Relaxed structures: HfNI on In2Se3-oct

In the stack, the two sheets are strained by up to about 3% to share a cell.

The stack (Hf8I8In6N8Se9), relaxed in r2SCAN+rVV10:
39
Lattice="7.1822 0 0 3.5911 6.2199 0 0 0 31.303" pbc="T T F"
Se 0 0 7.064
Se 3.591 2.074 7.068
Se 7.182 4.147 7.071
In 2.391 0.002 8.234
In 5.986 2.07 8.233
In 2.396 4.149 8.234
Se 2.396 0.002 10.765
Se 5.984 2.073 10.763
Se 2.394 4.145 10.765
In 4.792 0.005 12.404
In 1.2 2.067 12.404
In 4.781 4.148 12.402
Se 0.001 0 13.695
Se 3.594 2.076 13.692
Se 7.177 4.144 13.662
I 2.101 1.204 17.313
I 5.695 1.21 17.31
I 3.903 4.314 17.31
I 7.497 4.319 17.35
Hf 3.901 2.243 19.539
Hf 7.492 2.243 19.543
Hf 5.697 5.353 19.543
Hf 9.287 5.353 19.543
N 0.309 0.169 19.969
N 3.901 0.173 19.972
N 2.108 3.278 19.972
N 5.695 3.279 19.972
N 3.902 2.243 21.722
N 7.493 2.243 21.721
N 5.697 5.353 21.721
N 9.288 5.353 21.721
Hf 0.31 0.17 22.142
Hf 3.901 0.171 22.142
Hf 2.107 3.279 22.142
Hf 5.697 3.28 22.142
I 2.106 1.207 24.368
I 5.697 1.207 24.368
I 3.901 4.317 24.368
I 7.492 4.317 24.368
